Relaxed structures from a DFT study of the reaction PH3(g) → PH2* + H* (dissociative adsorption) at the two atoms of one dimer (bare Si and bare Si) on clean Si0.5Ge0.5(001)-2×1, strained to the lattice of Si (−2.0%)

They can include metastable forms and reference structures, such as a clean host or a free molecule. Learned potentials proposed many of the starting structures, and made any amorphous part.

A slab (Ge55H35PSi57), relaxed in r2SCAN+rVV10 with the first 64 atoms held:
148
Lattice="15.3748 0 0 0 15.3748 0 0 0 25" pbc="T T F"
H 1.922 0.803 6.033
H 5.766 0.766 6
H 9.609 0.803 6.033
H 13.453 0.766 6
H 1.922 3.04 6.033
H 9.609 3.04 6.033
H 5.766 3.078 6
H 13.453 3.078 6
H 1.922 4.647 6.033
H 5.766 4.647 6.033
H 9.609 4.61 6
H 13.453 4.61 6
H 1.922 6.884 6.033
H 5.766 6.884 6.033
H 9.609 6.921 6
H 13.453 6.921 6
H 1.922 8.453 6
H 5.766 8.453 6
H 9.609 8.453 6
H 13.453 8.491 6.033
H 13.453 10.728 6.033
H 1.922 10.765 6
H 5.766 10.765 6
H 9.609 10.765 6
H 1.922 12.335 6.033
H 5.766 12.335 6.033
H 9.609 12.297 6
H 13.453 12.335 6.033
H 1.922 14.571 6.033
H 5.766 14.571 6.033
H 9.609 14.609 6
H 13.453 14.571 6.033
Si 1.922 1.922 7.018
Ge 5.766 1.922 7.018
Si 9.609 1.922 7.018
Ge 13.453 1.922 7.018
Si 1.922 5.766 7.018
Si 5.766 5.766 7.018
Ge 9.609 5.766 7.018
Ge 13.453 5.766 7.018
Ge 1.922 9.609 7.018
Ge 5.766 9.609 7.018
Ge 9.609 9.609 7.018
Si 13.453 9.609 7.018
Si 1.922 13.453 7.018
Si 5.766 13.453 7.018
Ge 9.609 13.453 7.018
Si 13.453 13.453 7.018
Si 0 1.922 8.424
Ge 3.844 1.922 8.424
Si 7.687 1.922 8.424
Ge 11.531 1.922 8.424
Ge 0 5.766 8.424
Si 3.844 5.766 8.424
Ge 7.687 5.766 8.424
Ge 11.531 5.766 8.424
Ge 0 9.609 8.424
Si 3.844 9.609 8.424
Si 7.687 9.609 8.424
Si 11.531 9.609 8.424
Ge 0 13.453 8.424
Ge 3.844 13.453 8.424
Si 7.687 13.453 8.424
Si 11.531 13.453 8.424
Si 7.671 0 9.79
Si 15.316 0.028 9.816
Ge 7.682 3.819 9.837
Si 11.608 3.844 9.827
Ge 15.333 3.815 9.846
Si 3.899 3.869 9.79
Ge 3.826 7.689 9.819
Ge 7.657 7.713 9.85
Ge 11.533 7.715 9.844
Si 15.34 7.686 9.826
Ge 3.883 11.501 9.837
Si 7.696 11.529 9.767
Si 11.563 11.532 9.773
Si 15.364 11.532 9.815
Ge 3.832 -0.001 9.871
Ge 11.552 15.346 9.855
Si 1.848 0.03 11.146
Ge 1.982 3.814 11.144
Si 1.865 7.719 11.142
Si 1.907 11.511 11.115
Si 9.624 11.538 11.066
Si 9.569 15.357 11.146
Ge 9.678 3.81 11.169
Si 9.595 7.734 11.182
Si 13.462 -0.001 11.304
Ge 5.755 3.845 11.321
Si 13.444 3.822 11.312
Ge 5.727 7.7 11.345
Ge 13.465 7.71 11.322
Ge 5.841 11.517 11.299
Ge 13.466 11.542 11.274
Ge 5.788 15.366 11.311
Si 9.588 13.425 12.434
Si 1.921 1.896 12.526
Si 9.6 1.869 12.517
Ge 1.914 5.79 12.532
Si 1.9 9.632 12.468
Si 9.599 9.665 12.452
Ge 1.901 13.447 12.489
Ge 9.626 5.796 12.553
Si 13.432 1.914 12.692
Si 13.469 9.634 12.744
Si 13.475 13.474 12.713
Ge 5.72 1.915 12.808
Ge 13.477 5.739 12.785
Ge 5.756 5.768 12.825
Ge 5.772 9.618 12.835
Ge 5.796 13.436 12.806
Ge 0.035 1.857 14.042
Si 0.089 9.535 14.002
Si 7.867 9.553 14.025
Si 3.677 9.697 14.027
Ge 11.436 9.723 14.021
Ge 11.443 13.279 13.985
Si 7.869 13.526 14.017
Ge 7.787 1.783 14.109
Si 3.69 1.999 14.081
Ge 11.461 2.043 14.066
Si 0.091 5.899 14.117
Si 3.745 13.284 14.065
Si 0.04 13.563 14.063
Ge 3.754 5.639 14.218
Ge 11.484 5.645 14.21
Ge 7.776 5.928 14.192
Si 0.952 3.879 14.847
Si 2.79 7.697 14.818
Si 10.534 7.7 14.826
Si 0.931 11.555 14.781
Ge 2.855 15.313 14.88
Ge 10.543 15.335 14.856
Ge 8.719 3.846 14.992
Si 8.562 11.542 15.054
Si 0.563 7.756 15.516
Si 8.331 7.821 15.587
Ge 3.209 11.488 15.638
Si 8.257 15.281 15.577
Ge 3.21 3.744 15.749
Si 11.023 3.793 15.687
Ge 10.982 11.521 15.724
Ge 0.473 15.361 15.687
H 5.953 11.559 16.852
P 7.361 11.541 16.997
H 7.558 10.428 17.835
H 7.585 12.624 17.867

A slab (Ge55H35PSi57), relaxed in r2SCAN+rVV10 with the first 64 atoms held:
148
Lattice="15.3748 0 0 0 15.3748 0 0 0 25" pbc="T T F"
H 1.922 0.803 6.033
H 5.766 0.766 6
H 9.609 0.803 6.033
H 13.453 0.766 6
H 1.922 3.04 6.033
H 9.609 3.04 6.033
H 5.766 3.078 6
H 13.453 3.078 6
H 1.922 4.647 6.033
H 5.766 4.647 6.033
H 9.609 4.61 6
H 13.453 4.61 6
H 1.922 6.884 6.033
H 5.766 6.884 6.033
H 9.609 6.921 6
H 13.453 6.921 6
H 1.922 8.453 6
H 5.766 8.453 6
H 9.609 8.453 6
H 13.453 8.491 6.033
H 13.453 10.728 6.033
H 1.922 10.765 6
H 5.766 10.765 6
H 9.609 10.765 6
H 1.922 12.335 6.033
H 5.766 12.335 6.033
H 9.609 12.297 6
H 13.453 12.335 6.033
H 1.922 14.571 6.033
H 5.766 14.571 6.033
H 9.609 14.609 6
H 13.453 14.571 6.033
Si 1.922 1.922 7.018
Ge 5.766 1.922 7.018
Si 9.609 1.922 7.018
Ge 13.453 1.922 7.018
Si 1.922 5.766 7.018
Si 5.766 5.766 7.018
Ge 9.609 5.766 7.018
Ge 13.453 5.766 7.018
Ge 1.922 9.609 7.018
Ge 5.766 9.609 7.018
Ge 9.609 9.609 7.018
Si 13.453 9.609 7.018
Si 1.922 13.453 7.018
Si 5.766 13.453 7.018
Ge 9.609 13.453 7.018
Si 13.453 13.453 7.018
Si 0 1.922 8.424
Ge 3.844 1.922 8.424
Si 7.687 1.922 8.424
Ge 11.531 1.922 8.424
Ge 0 5.766 8.424
Si 3.844 5.766 8.424
Ge 7.687 5.766 8.424
Ge 11.531 5.766 8.424
Ge 0 9.609 8.424
Si 3.844 9.609 8.424
Si 7.687 9.609 8.424
Si 11.531 9.609 8.424
Ge 0 13.453 8.424
Ge 3.844 13.453 8.424
Si 7.687 13.453 8.424
Si 11.531 13.453 8.424
Si 7.668 0 9.79
Si 15.318 0.029 9.814
Ge 7.671 3.814 9.832
Si 11.604 3.845 9.828
Ge 15.334 3.815 9.845
Si 3.901 3.87 9.792
Ge 3.83 7.689 9.818
Ge 7.651 7.715 9.844
Ge 11.529 7.719 9.845
Si 15.343 7.687 9.821
Ge 3.887 11.501 9.839
Si 7.698 11.528 9.771
Si 11.559 11.531 9.778
Si 15.37 11.532 9.815
Ge 3.834 -0.001 9.871
Ge 11.547 15.343 9.86
Si 1.849 0.029 11.146
Ge 1.983 3.815 11.146
Si 1.868 7.719 11.136
Si 1.912 11.511 11.119
Si 9.621 11.523 11.082
Ge 9.664 3.795 11.158
Si 9.583 7.724 11.176
Si 9.561 15.349 11.153
Si 13.465 0.007 11.3
Ge 5.755 3.85 11.327
Si 13.445 3.828 11.307
Ge 5.729 7.701 11.347
Ge 13.47 7.712 11.312
Ge 5.847 11.515 11.306
Ge 13.47 11.546 11.27
Ge 5.788 15.367 11.315
Si 1.926 1.895 12.526
Si 9.601 1.863 12.521
Ge 1.922 5.794 12.532
Ge 9.622 5.775 12.518
Si 1.91 9.626 12.467
Si 9.605 9.65 12.471
Ge 1.909 13.448 12.492
Si 9.592 13.412 12.451
Si 13.438 1.921 12.688
Si 13.486 9.636 12.734
Si 13.497 13.481 12.703
Ge 5.727 1.917 12.813
Ge 13.485 5.747 12.775
Ge 5.783 5.775 12.831
Ge 5.786 9.616 12.844
Ge 5.798 13.436 12.811
Ge 0.039 1.86 14.04
Si 0.098 9.543 13.995
Si 3.684 9.701 14.033
Ge 11.45 9.715 13.992
Ge 11.47 13.325 13.977
Ge 7.796 1.787 14.116
Si 3.694 1.997 14.082
Ge 11.473 2.07 14.064
Ge 11.446 5.685 14.116
Si 0.093 5.905 14.111
Si 7.86 9.522 14.084
Si 3.748 13.279 14.076
Si 7.848 13.54 14.065
Si 0.047 13.568 14.066
Ge 3.768 5.642 14.215
Ge 7.811 5.966 14.187
Si 0.956 3.885 14.84
Si 2.807 7.699 14.828
Si 8.738 11.538 14.805
Si 0.947 11.561 14.773
Ge 2.858 15.312 14.884
Ge 10.556 15.368 14.87
Ge 8.725 3.865 14.969
Si 10.679 7.733 15.076
Si 0.566 7.761 15.514
Si 11.032 3.852 15.645
Si 8.272 15.301 15.608
Ge 3.211 3.747 15.743
Si 8.337 7.811 15.682
Ge 3.217 11.487 15.654
Ge 11.017 11.536 15.663
Ge 0.474 15.366 15.688
H 13.237 7.782 16.915
P 11.829 7.803 17.055
H 11.597 6.737 17.944
H 11.621 8.927 17.877

A slab (Ge55H35PSi57), relaxed in r2SCAN+rVV10 with the first 64 atoms held:
148
Lattice="15.3748 0 0 0 15.3748 0 0 0 25" pbc="T T F"
H 1.922 0.803 6.033
H 5.766 0.766 6
H 9.609 0.803 6.033
H 13.453 0.766 6
H 1.922 3.04 6.033
H 9.609 3.04 6.033
H 5.766 3.078 6
H 13.453 3.078 6
H 1.922 4.647 6.033
H 5.766 4.647 6.033
H 9.609 4.61 6
H 13.453 4.61 6
H 1.922 6.884 6.033
H 5.766 6.884 6.033
H 9.609 6.921 6
H 13.453 6.921 6
H 1.922 8.453 6
H 5.766 8.453 6
H 9.609 8.453 6
H 13.453 8.491 6.033
H 13.453 10.728 6.033
H 1.922 10.765 6
H 5.766 10.765 6
H 9.609 10.765 6
H 1.922 12.335 6.033
H 5.766 12.335 6.033
H 9.609 12.297 6
H 13.453 12.335 6.033
H 1.922 14.571 6.033
H 5.766 14.571 6.033
H 9.609 14.609 6
H 13.453 14.571 6.033
Si 1.922 1.922 7.018
Ge 5.766 1.922 7.018
Si 9.609 1.922 7.018
Ge 13.453 1.922 7.018
Si 1.922 5.766 7.018
Si 5.766 5.766 7.018
Ge 9.609 5.766 7.018
Ge 13.453 5.766 7.018
Ge 1.922 9.609 7.018
Ge 5.766 9.609 7.018
Ge 9.609 9.609 7.018
Si 13.453 9.609 7.018
Si 1.922 13.453 7.018
Si 5.766 13.453 7.018
Ge 9.609 13.453 7.018
Si 13.453 13.453 7.018
Si 0 1.922 8.424
Ge 3.844 1.922 8.424
Si 7.687 1.922 8.424
Ge 11.531 1.922 8.424
Ge 0 5.766 8.424
Si 3.844 5.766 8.424
Ge 7.687 5.766 8.424
Ge 11.531 5.766 8.424
Ge 0 9.609 8.424
Si 3.844 9.609 8.424
Si 7.687 9.609 8.424
Si 11.531 9.609 8.424
Ge 0 13.453 8.424
Ge 3.844 13.453 8.424
Si 7.687 13.453 8.424
Si 11.531 13.453 8.424
Si 7.671 0 9.79
Si 15.315 0.029 9.815
Ge 7.68 3.819 9.834
Si 11.612 3.844 9.822
Ge 15.331 3.815 9.844
Si 3.897 3.868 9.788
Ge 3.826 7.689 9.818
Ge 11.535 7.722 9.845
Si 15.34 7.685 9.826
Ge 3.884 11.501 9.838
Si 7.699 11.528 9.77
Si 11.56 11.532 9.778
Si 15.366 11.532 9.815
Ge 7.659 7.714 9.851
Ge 11.55 15.341 9.858
Ge 3.83 15.373 9.87
Si 1.846 0.029 11.146
Ge 1.98 3.813 11.142
Si 1.866 7.718 11.142
Si 1.908 11.511 11.117
Si 9.622 11.539 11.08
Ge 9.681 3.816 11.155
Si 9.597 7.741 11.185
Si 9.566 15.358 11.151
Si 13.462 0.004 11.304
Ge 5.75 3.843 11.315
Si 13.444 3.822 11.31
Ge 5.727 7.699 11.343
Ge 13.467 7.705 11.323
Ge 5.844 11.515 11.301
Ge 13.467 11.542 11.274
Ge 5.786 15.363 11.31
Si 1.918 1.896 12.524
Si 9.602 1.876 12.502
Ge 1.909 5.787 12.531
Ge 9.625 5.802 12.531
Si 1.904 9.629 12.469
Si 9.604 9.671 12.479
Ge 1.903 13.447 12.491
Si 9.589 13.424 12.455
Si 13.421 1.917 12.693
Si 13.481 9.632 12.74
Si 13.487 13.476 12.709
Ge 5.718 1.914 12.802
Ge 13.465 5.735 12.787
Ge 5.755 5.765 12.818
Ge 5.769 9.616 12.836
Ge 5.79 13.433 12.807
Ge 0.031 1.855 14.039
Si 0.094 9.539 14.002
Si 3.676 9.701 14.033
Ge 11.46 9.707 14.033
Ge 11.461 13.303 13.99
Ge 7.807 1.781 14.062
Si 3.689 1.99 14.075
Ge 11.448 2.072 14.063
Si 0.085 5.902 14.115
Ge 7.806 5.907 14.127
Si 7.836 9.529 14.076
Si 3.744 13.274 14.074
Si 7.838 13.531 14.062
Si 0.043 13.561 14.066
Ge 3.754 5.641 14.209
Ge 11.464 5.62 14.199
Si 2.792 7.698 14.817
Si 10.54 7.686 14.824
Si 8.724 11.532 14.824
Si 0.946 11.556 14.778
Si 0.939 3.879 14.85
Ge 2.853 15.305 14.88
Ge 10.547 15.355 14.853
Ge 8.602 3.829 15.156
Si 0.565 7.757 15.513
Si 8.335 7.769 15.591
Si 8.261 15.31 15.582
Ge 3.203 3.742 15.731
Si 11.017 3.794 15.73
Ge 3.219 11.485 15.658
Ge 11.005 11.526 15.702
Ge 0.472 15.361 15.686
H 6.01 3.743 17.108
P 7.417 3.768 17.229
H 7.651 2.669 18.076
H 7.606 4.851 18.108
